Relaxed structures from a DFT study of the 180° domain wall on (11-20) in wurtzite Al0.667Sc0.167Y0.167N

They can include metastable forms and reference structures, such as a clean host or a free molecule. Learned potentials proposed many of the starting structures, and made any amorphous part.

The alloy with the wall at one place (Al80N120Sc20Y20), relaxed in r2SCAN+rVV10:
240
Lattice="10.1147 0 0 0 11.4649 0 -0.0212 2.6812 24.8323" pbc="T T T"
N 0.298 4.905 0.566
N 0.467 10.513 0.571
N 2.809 3.153 0.762
Al 2.224 4.977 0.79
Al 7.344 5.092 0.85
N 5.427 5.364 0.822
N 2.907 8.848 0.846
Al 9.984 8.776 0.796
Al 2.334 10.66 0.781
Y 5.075 3.226 0.886
Al 9.74 3.195 0.91
Al 4.792 8.782 0.949
Sc 7.434 10.748 0.887
N 7.71 3.244 1.006
N 8.097 8.861 1.109
N 5.333 10.563 1.185
Y 0.033 0.487 2.243
N 7.978 0.557 2.342
N 0.458 7.825 2.27
N 2.694 0.366 2.362
Al 2.295 2.371 2.437
Sc 10.057 5.839 2.429
Al 4.708 5.946 2.4
N 5.2 7.757 2.446
Al 2.309 7.856 2.393
N 0.417 2.667 2.541
N 8.003 5.812 2.455
N 2.73 5.895 2.501
Al 4.66 11.722 2.522
Al 7.329 2.249 2.602
Sc 7.324 7.761 2.609
N 5.428 1.961 2.684
N 5.483 4.775 3.703
Al 7.392 4.919 4
Al 4.813 3.035 4.081
N 2.888 3.138 4.115
N 2.559 8.924 4.076
Sc 4.693 8.912 4.091
Al 2.31 10.939 4.107
N 5.036 10.93 4.15
Y 7.288 10.922 4.123
N 7.96 3.107 4.206
Al 9.874 3.188 4.247
Al 2.211 4.941 4.194
Y 10.067 8.9 4.175
N 0.408 11.06 4.211
N 0.326 4.991 4.349
N 7.824 8.802 4.301
Y 4.956 5.777 5.627
N 7.813 5.962 5.629
N 5.396 2.283 5.738
N 5.459 7.866 5.657
N 2.842 11.912 5.674
Al 4.725 11.926 5.695
N 0.366 2.237 5.845
Al 2.263 2.248 5.753
Al 7.355 2.235 5.819
N 2.719 5.761 5.83
Al 9.786 5.921 5.846
Al 7.369 7.843 5.806
Al 9.907 11.839 5.776
Sc 2.23 7.757 5.91
N 8.03 11.924 5.92
N 0.167 7.706 6.073
N 5.459 10.976 7.109
N 0.238 10.577 7.189
Al 4.753 3.154 7.333
Sc 2.304 10.719 7.338
Al 7.352 10.915 7.34
N 8.016 3.023 7.388
N 2.833 3.138 7.4
Al 9.892 3.166 7.448
N 5.464 4.873 7.517
N 0.174 5.027 7.483
Al 2.133 4.962 7.468
Sc 7.508 5.006 7.519
Al 9.741 8.768 7.541
Y 5.037 8.861 7.5
N 2.806 8.736 7.619
N 7.746 8.85 7.585
Al 7.264 2.287 8.918
N 5.346 2.359 8.852
N 7.619 11.881 8.941
Al 2.326 2.245 9.046
Y 10.016 11.809 9
N 0.441 2.479 9.072
N 2.583 5.926 9.104
Sc 4.732 5.938 9.108
Al 9.939 6.014 9.137
Al 2.179 7.816 9.134
N 0.256 7.866 9.135
Y 4.989 11.766 9.095
N 8.009 6.059 9.228
N 2.631 11.761 9.151
Al 7.297 7.742 9.26
N 5.385 7.809 9.357
N 7.375 3.335 10.483
Sc 5.236 3.187 10.688
Y 7.713 10.514 10.705
N 9.932 10.487 10.744
N 2.509 3.16 10.759
Al 0.556 3.258 10.782
Al 8.09 5.033 10.8
N 10.046 5.033 10.822
N 2.33 8.764 10.825
Al 2.894 10.624 10.766
Al 2.797 5.044 10.853
N 4.679 5.099 10.936
Al 0.384 8.723 10.856
N 7.308 8.412 10.996
Al 5.39 8.675 11.004
N 4.918 10.501 10.993
N 2.362 11.724 12.181
N 4.814 1.851 12.253
Al 2.871 2.075 12.301
Sc 0.32 11.629 12.349
N 0.091 2.318 12.393
Y 7.971 2.314 12.351
N 9.95 7.737 12.424
Al 2.839 7.795 12.427
N 7.577 5.766 12.499
Al 0.393 5.921 12.46
N 2.302 5.928 12.461
Sc 5.454 6.045 12.531
Al 8.069 7.631 12.47
Al 5.491 11.588 12.455
N 7.371 11.702 12.456
N 4.708 7.987 12.576
N 2.512 3.066 14.022
N 7.384 8.532 13.978
N 2.216 8.606 13.994
N 9.899 10.445 13.954
Y 2.999 10.671 13.998
Y 5.223 3.043 14.115
Al 0.514 3.194 14.072
Al 2.867 4.994 14.082
N 9.997 5.01 14.078
Al 0.349 8.646 14.052
Al 5.52 8.719 14.103
Sc 7.763 10.588 14.092
Al 8.067 4.941 14.168
N 4.726 5.172 14.223
N 5.31 10.689 14.186
N 7.428 3.186 14.286
N 9.891 2.483 15.692
N 2.265 5.696 15.732
Al 0.392 5.864 15.729
Sc 2.862 7.642 15.69
N 10.042 7.72 15.725
N 5.042 7.759 15.658
Y 0.124 11.737 15.692
N 2.317 11.881 15.684
Al 2.913 2.161 15.773
Al 8.001 2.293 15.815
N 7.388 5.758 15.765
Al 5.477 5.898 15.762
Sc 7.947 7.741 15.793
Al 5.622 11.698 15.841
N 7.611 11.785 15.898
N 4.849 1.985 15.998
N 2.284 3.184 17.216
Al 0.402 3.272 17.287
Al 2.927 4.943 17.348
N 4.857 4.983 17.334
N 4.998 10.685 17.268
N 7.406 3.134 17.416
Al 5.478 3.158 17.375
Al 7.989 4.949 17.379
N 9.897 5.069 17.357
Al 0.362 8.555 17.437
Sc 5.467 8.714 17.425
N 10.024 10.392 17.448
Y 2.779 10.604 17.415
Al 8.08 10.666 17.449
N 2.258 8.451 17.482
N 7.549 8.82 17.619
N 10.03 2.404 18.92
N 4.826 2.463 18.949
N 7.764 11.835 18.898
Al 8.098 2.246 18.95
Sc 2.789 2.282 19.03
Al 0.396 5.84 19.005
Al 5.425 5.845 18.971
N 7.364 5.838 18.959
Al 2.857 7.619 19.038
N 4.729 7.578 18.96
N 2.314 5.763 19.056
Al 8.029 7.646 19.095
N 9.951 7.692 19.106
Y 5.369 11.809 19.118
Y 0.304 11.687 19.192
N 2.618 11.69 19.336
N 9.862 4.888 20.499
N 7.553 3.044 20.61
Al 0.35 3.117 20.632
Al 7.988 4.915 20.551
N 2.394 8.701 20.603
Y 7.871 10.465 20.647
Sc 5.447 3.147 20.716
Al 2.92 4.95 20.722
N 4.845 5.147 20.664
N 7.361 8.314 20.709
Sc 5.296 8.461 20.725
Al 0.453 8.666 20.704
N 2.248 3.149 20.844
Al 2.95 10.565 20.817
N 4.874 10.457 20.869
N 10.056 10.468 20.953
N 4.63 13.225 22.021
N 7.521 5.778 22.228
N 7.207 11.812 22.188
Al 2.783 13.404 22.213
Al 8.007 13.503 22.202
N 9.981 13.454 22.241
Al 5.511 5.868 22.291
Al 8.006 7.645 22.325
N 9.965 7.891 22.335
Al 5.353 11.54 22.295
N 2.405 5.699 22.392
Sc 2.826 7.715 22.439
Al 0.451 11.495 22.44
N 2.349 11.515 22.428
Y 0.199 5.721 22.496
N 4.876 7.623 22.564
N 7.328 2.734 23.804
N 4.979 4.845 23.765
Al 0.442 2.829 23.917
N 2.514 2.915 23.942
Al 2.985 4.835 23.933
N 7.392 8.457 23.902
Al 0.391 8.781 23.929
Y 5.045 2.678 23.96
Al 5.46 8.706 23.956
Al 2.949 10.603 24.01
N 4.995 10.634 23.987
Y 7.733 10.637 23.986
N 10.001 10.581 23.973
Sc 7.71 4.7 24.053
N 2.346 8.829 24.122
N 9.835 4.527 24.387

The alloy with the wall at one place (Al80N120Sc20Y20), relaxed in r2SCAN+rVV10:
240
Lattice="10.1147 0 0 0 11.4649 0 -0.0212 2.6812 24.8323" pbc="T T T"
N 0.298 4.9 0.569
N 0.467 10.513 0.576
N 2.808 3.15 0.769
Al 2.224 4.974 0.795
N 5.424 5.363 0.828
Al 9.983 8.776 0.802
Al 2.334 10.66 0.788
Y 5.073 3.223 0.898
Al 9.738 3.19 0.914
Al 7.341 5.089 0.853
N 2.906 8.849 0.853
Sc 7.43 10.747 0.893
N 7.706 3.24 1.01
Al 4.791 8.783 0.957
N 8.095 8.861 1.112
N 5.328 10.565 1.193
Y 0.032 0.482 2.253
N 7.977 0.554 2.347
N 0.462 7.821 2.27
N 2.693 0.361 2.374
Al 2.295 2.366 2.445
Sc 10.057 5.835 2.432
Al 4.707 5.943 2.408
Al 2.313 7.854 2.4
N 0.416 2.66 2.542
N 8.003 5.807 2.457
N 2.731 5.892 2.506
N 5.196 7.756 2.456
Al 4.662 11.719 2.539
Al 7.326 2.245 2.608
Sc 7.321 7.755 2.609
N 5.426 1.96 2.697
N 5.483 4.774 3.713
Al 7.393 4.915 4.003
Al 4.811 3.033 4.097
N 2.889 3.134 4.122
N 2.562 8.926 4.081
Sc 4.699 8.914 4.105
Al 2.3 10.936 4.116
Y 7.302 10.912 4.132
N 7.957 3.099 4.209
Al 9.874 3.181 4.246
Al 2.212 4.936 4.198
Y 10.069 8.888 4.175
N 5.054 10.93 4.167
N 0.395 11.052 4.226
N 0.327 4.983 4.348
N 7.825 8.789 4.297
Y 4.954 5.781 5.637
N 7.82 5.963 5.624
N 5.449 7.874 5.681
N 2.844 11.905 5.678
Al 4.728 11.917 5.714
N 0.372 2.228 5.833
Al 2.272 2.242 5.764
Al 7.343 2.223 5.82
N 5.387 2.283 5.763
N 2.722 5.755 5.831
Al 9.801 5.915 5.847
Al 7.365 7.843 5.809
Al 9.89 11.836 5.792
Sc 2.254 7.756 5.919
N 8.011 11.912 5.942
N 0.193 7.697 6.063
N 0.213 10.576 7.205
N 5.442 10.977 7.155
Sc 2.268 10.714 7.328
N 8.01 3.006 7.369
N 2.847 3.124 7.426
Al 9.881 3.149 7.416
Al 4.785 3.161 7.379
Al 7.34 10.906 7.374
N 5.458 4.902 7.537
N 0.179 5.017 7.489
Al 2.163 4.961 7.476
Sc 7.512 4.99 7.494
N 7.764 8.834 7.547
Al 9.757 8.754 7.518
Y 5.056 8.852 7.548
N 2.817 8.736 7.639
N 5.467 2.396 8.905
Al 7.346 2.264 8.953
N 0.384 2.445 9.044
N 7.644 11.823 9.001
Al 2.226 2.268 9.062
N 2.678 5.912 9.105
Al 9.871 5.995 9.138
N 0.283 7.833 9.119
Y 9.957 11.742 9.061
N 2.519 11.791 9.121
Y 4.844 11.815 9.092
Sc 4.829 5.927 9.19
N 7.967 6.036 9.223
Al 2.187 7.8 9.152
Al 7.393 7.795 9.251
N 5.519 7.853 9.453
N 8.019 3.284 10.416
Al 9.913 3.29 10.607
Sc 4.836 3.112 10.693
N 2.719 3.164 10.705
Al 2.177 5.015 10.749
Al 7.407 5.046 10.739
N 0.399 10.406 10.748
Al 2.302 10.614 10.688
N 0.281 5.098 10.762
N 8.06 8.491 10.836
Al 9.912 8.62 10.809
N 2.786 8.681 10.785
Y 7.32 10.54 10.805
N 5.538 4.986 10.861
Al 4.694 8.731 10.896
N 5.07 10.543 10.912
N 5.45 1.837 12.156
N 2.668 11.803 12.216
Al 2.19 2.22 12.27
Y 7.744 2.211 12.347
N 0.236 2.358 12.331
Al 2.18 7.672 12.328
N 2.742 5.865 12.353
Al 9.812 5.923 12.394
N 0.281 7.694 12.393
Al 7.363 7.703 12.377
N 5.432 7.987 12.43
Sc 0.136 11.578 12.394
Al 4.745 11.632 12.356
N 8.216 11.591 12.431
N 7.853 5.851 12.452
Sc 4.869 6.033 12.479
N 2.443 3.075 14.031
N 2.336 8.495 13.993
N 7.488 8.646 14.004
Y 5.156 3.004 14.06
Al 0.429 3.241 14.091
Al 2.829 4.974 14.097
N 9.95 5.027 14.083
Al 0.407 8.579 14.101
Al 5.564 8.823 14.086
N 0.063 10.417 14.089
Y 2.746 10.636 14.115
Sc 7.92 10.616 14.114
N 5.155 10.757 14.091
Al 8.005 4.947 14.183
N 7.38 3.202 14.284
N 4.707 5.125 14.284
N 5.112 7.78 15.618
N 9.846 2.527 15.701
N 2.238 5.69 15.731
Al 0.372 5.87 15.733
Sc 2.941 7.603 15.696
N 10.032 7.711 15.742
Al 2.89 2.188 15.803
Al 7.955 2.32 15.812
N 7.386 5.771 15.772
Al 5.497 5.896 15.759
Sc 7.938 7.762 15.786
Al 5.568 11.706 15.782
Y 0.107 11.794 15.795
N 2.279 11.925 15.813
N 7.585 11.798 15.887
N 4.826 2.005 15.983
N 2.264 3.213 17.232
N 4.995 10.691 17.239
Al 0.382 3.297 17.3
N 4.844 5.009 17.341
N 7.381 3.149 17.422
Al 5.456 3.176 17.364
Al 2.915 4.96 17.358
Al 7.977 4.961 17.387
N 9.882 5.084 17.37
Al 0.36 8.555 17.44
Sc 5.471 8.72 17.415
N 2.258 8.444 17.464
N 9.997 10.387 17.49
Y 2.779 10.595 17.47
Al 8.05 10.67 17.459
N 7.54 8.824 17.627
N 10.014 2.407 18.919
N 4.811 2.472 18.942
N 7.74 11.847 18.9
Sc 2.775 2.288 19.032
Al 8.08 2.256 18.952
Al 0.387 5.849 19.015
N 7.355 5.847 18.966
Al 5.417 5.858 18.976
Al 2.849 7.627 19.038
N 4.721 7.594 18.954
N 2.305 5.776 19.064
Al 8.025 7.653 19.101
N 9.947 7.698 19.114
Y 5.363 11.822 19.1
Y 0.295 11.691 19.22
N 2.609 11.701 19.365
N 9.853 4.891 20.504
Al 0.34 3.122 20.636
N 7.541 3.05 20.615
Al 7.979 4.921 20.557
N 2.389 8.713 20.602
Y 7.854 10.472 20.65
Sc 5.435 3.153 20.714
Al 2.913 4.957 20.727
N 4.837 5.156 20.668
N 7.356 8.32 20.715
Sc 5.29 8.467 20.725
Al 0.444 8.672 20.71
N 2.24 3.155 20.847
Al 2.953 10.573 20.833
N 4.879 10.468 20.864
N 10.038 10.47 20.971
N 4.625 13.232 22.024
N 7.515 5.783 22.232
N 7.204 11.816 22.196
Al 2.778 13.409 22.217
Al 8 13.508 22.208
N 9.975 13.456 22.244
Al 5.505 5.874 22.296
Al 8.002 7.648 22.33
N 9.963 7.892 22.341
Al 5.352 11.547 22.297
N 2.401 5.703 22.399
Sc 2.82 7.72 22.441
N 2.346 11.518 22.438
Y 0.195 5.722 22.503
Al 0.446 11.496 22.452
N 4.87 7.63 22.564
N 7.323 2.736 23.811
N 4.976 4.85 23.77
Al 0.44 2.831 23.923
N 2.511 2.918 23.947
Al 2.983 4.839 23.939
N 7.388 8.457 23.907
Al 0.39 8.78 23.936
Y 5.041 2.681 23.967
Al 5.455 8.707 23.962
Al 2.948 10.604 24.019
N 4.993 10.636 23.99
Y 7.731 10.637 23.99
N 10 10.579 23.981
Sc 7.705 4.702 24.056
N 2.345 8.829 24.126
N 9.831 4.527 24.388

The alloy with the wall at one place (Al80N120Sc20Y20), relaxed in r2SCAN+rVV10:
240
Lattice="10.1147 0 0 0 11.4649 0 -0.0212 2.6812 24.8323" pbc="T T T"
N 0.295 4.902 0.569
N 0.467 10.513 0.578
N 2.806 3.151 0.77
Al 2.222 4.976 0.796
N 5.421 5.364 0.832
Al 9.981 8.776 0.798
Al 2.333 10.661 0.789
Y 5.071 3.224 0.899
Al 9.735 3.193 0.916
Al 7.339 5.091 0.857
N 2.905 8.85 0.854
Sc 7.426 10.746 0.895
N 7.704 3.242 1.012
Al 4.789 8.783 0.96
N 8.093 8.86 1.109
N 5.325 10.566 1.197
Y 0.028 0.486 2.248
N 7.973 0.557 2.345
N 0.46 7.821 2.268
N 2.691 0.363 2.375
Al 2.293 2.368 2.448
Sc 10.056 5.836 2.433
Al 4.704 5.945 2.412
Al 2.311 7.856 2.4
N 0.414 2.664 2.543
N 8.001 5.809 2.46
N 2.728 5.893 2.508
N 5.193 7.758 2.46
Al 4.661 11.721 2.544
Al 7.322 2.247 2.609
Sc 7.32 7.757 2.609
N 5.422 1.964 2.701
N 5.479 4.777 3.72
Al 7.39 4.918 4.005
Al 4.806 3.037 4.102
N 2.884 3.135 4.126
N 2.56 8.93 4.081
Sc 4.698 8.918 4.109
Al 2.294 10.94 4.115
Y 7.304 10.915 4.132
N 7.953 3.102 4.209
Al 9.871 3.183 4.247
Al 2.21 4.937 4.201
Y 10.068 8.889 4.173
N 5.058 10.934 4.173
N 0.389 11.056 4.221
N 7.824 8.791 4.297
N 0.325 4.984 4.35
Y 4.953 5.789 5.642
N 7.818 5.967 5.625
N 5.452 7.882 5.687
N 2.84 11.907 5.676
Al 4.724 11.921 5.718
N 0.366 2.229 5.836
Al 2.266 2.244 5.768
Al 7.336 2.227 5.818
N 5.38 2.288 5.769
N 2.721 5.755 5.833
Al 9.8 5.916 5.848
Al 7.366 7.848 5.811
Al 9.887 11.836 5.789
Sc 2.253 7.756 5.918
N 8.007 11.915 5.946
N 0.192 7.697 6.061
N 0.216 10.572 7.195
N 5.433 10.987 7.169
Sc 2.271 10.711 7.324
N 8.001 3.011 7.364
N 2.835 3.123 7.433
Al 4.772 3.168 7.386
Al 9.873 3.152 7.418
Al 7.33 10.918 7.378
N 5.451 4.909 7.545
N 0.179 5.017 7.489
Al 2.164 4.961 7.479
Sc 7.505 4.993 7.492
Al 9.762 8.753 7.519
N 2.824 8.732 7.635
N 7.769 8.839 7.556
Y 5.06 8.857 7.556
Al 7.328 2.28 8.944
N 5.447 2.415 8.923
Y 9.952 11.747 9.042
N 7.634 11.841 9.009
Al 2.203 2.269 9.075
N 0.361 2.448 9.051
N 2.691 5.907 9.11
Al 9.869 5.987 9.139
N 0.299 7.821 9.113
N 2.504 11.79 9.114
Y 4.829 11.828 9.106
Sc 4.841 5.939 9.204
N 7.963 6.023 9.221
Al 2.201 7.794 9.151
Al 7.411 7.782 9.255
N 5.54 7.865 9.464
N 7.997 3.291 10.408
Al 9.888 3.287 10.623
Sc 4.784 3.14 10.698
N 2.669 3.157 10.723
Al 2.163 5.012 10.747
N 0.37 10.407 10.73
Al 2.276 10.62 10.686
N 0.272 5.098 10.76
Al 7.411 5.059 10.757
N 8.107 8.452 10.835
Al 9.95 8.603 10.805
N 2.799 8.675 10.776
Y 7.325 10.48 10.759
N 5.528 5.013 10.899
Al 4.717 8.733 10.908
N 5.08 10.544 10.915
N 5.392 1.838 12.148
Y 7.625 2.124 12.248
N 2.657 11.818 12.183
Al 2.131 2.233 12.334
Al 4.672 11.634 12.337
N 0.142 2.336 12.362
N 2.717 5.838 12.378
Al 9.848 5.912 12.418
N 0.356 7.707 12.431
Al 2.231 7.704 12.371
Al 7.422 7.714 12.413
N 5.551 8.012 12.448
Sc 0.04 11.548 12.39
N 7.924 5.855 12.461
Sc 4.822 6.053 12.513
N 8.115 11.501 12.474
N 3.011 8.505 13.856
N 2.705 3.044 13.976
Y 5.017 3.025 14.011
Al 2.171 4.864 13.979
N 0.236 5.008 14.016
N 7.999 8.609 13.964
Al 9.918 8.619 14.008
Al 4.888 8.741 14.021
N 0.337 10.385 14.016
Al 9.759 3.247 14.071
Al 7.352 5.039 14.104
Sc 7.4 10.583 14.065
Y 2.59 10.666 14.082
N 5.155 10.748 14.09
N 7.729 3.201 14.188
N 5.45 5.134 14.173
N 5.095 7.763 15.642
N 2.309 5.675 15.7
Al 0.39 5.867 15.744
Sc 2.861 7.606 15.696
N -0.011 7.713 15.734
Y 0.019 11.732 15.708
Al 2.849 2.212 15.755
N 9.797 2.471 15.77
N 7.454 5.808 15.84
Al 5.537 5.937 15.825
Sc 7.959 7.767 15.83
Al 5.487 11.733 15.815
N 2.217 11.96 15.824
Al 7.918 2.282 15.852
N 7.52 11.767 15.854
N 4.846 2.038 15.965
N 2.266 3.219 17.22
Al 0.39 3.271 17.303
Al 2.925 4.958 17.345
N 4.849 5.009 17.34
N 4.962 10.708 17.257
Al 5.444 3.182 17.368
N 7.363 3.156 17.424
Al 8.011 4.956 17.404
N 9.914 5.069 17.373
Al 0.372 8.562 17.44
Sc 5.437 8.732 17.417
N 2.26 8.468 17.485
N 9.954 10.379 17.451
Y 2.755 10.627 17.45
Al 8.016 10.662 17.452
N 7.506 8.831 17.651
N 10.01 2.41 18.936
N 4.8 2.475 18.942
N 7.728 11.854 18.882
Sc 2.763 2.291 19.023
Al 8.075 2.26 18.957
Al 0.398 5.848 19.019
N 7.363 5.841 18.979
Al 5.423 5.858 18.984
Al 2.853 7.634 19.046
N 4.726 7.591 18.962
N 2.313 5.78 19.061
Al 8.018 7.652 19.11
N 9.944 7.699 19.108
Y 5.344 11.825 19.12
Y 0.282 11.691 19.177
N 2.597 11.705 19.364
N 9.857 4.894 20.511
Al 0.342 3.121 20.644
N 7.536 3.052 20.618
Al 7.982 4.921 20.568
N 2.385 8.711 20.61
Y 7.856 10.474 20.634
Sc 5.428 3.155 20.714
Al 2.913 4.959 20.727
N 4.838 5.157 20.672
N 7.357 8.323 20.725
Sc 5.291 8.468 20.732
Al 0.443 8.676 20.708
N 2.243 3.157 20.847
Al 2.939 10.573 20.83
N 4.866 10.464 20.87
N 10.042 10.481 20.949
N 4.625 13.229 22.023
N 7.517 5.784 22.241
N 7.203 11.813 22.184
Al 2.777 13.408 22.214
Al 7.997 13.507 22.208
N 9.973 13.46 22.248
Al 5.506 5.873 22.302
Al 8.002 7.652 22.337
N 9.961 7.898 22.34
Al 5.349 11.543 22.298
N 2.401 5.704 22.401
Sc 2.821 7.721 22.445
Al 0.443 11.501 22.44
N 2.342 11.52 22.438
Y 0.195 5.727 22.509
N 4.871 7.629 22.571
N 7.32 2.73 23.812
N 4.976 4.847 23.773
Al 0.439 2.83 23.924
N 2.51 2.918 23.947
Al 2.982 4.838 23.94
N 7.387 8.46 23.913
Al 0.389 8.784 23.936
Y 5.038 2.678 23.968
Al 5.454 8.709 23.967
Al 2.945 10.607 24.019
N 4.992 10.638 23.993
Y 7.73 10.64 23.984
N 9.998 10.584 23.973
Sc 7.704 4.698 24.062
N 2.343 8.832 24.129
N 9.829 4.526 24.393
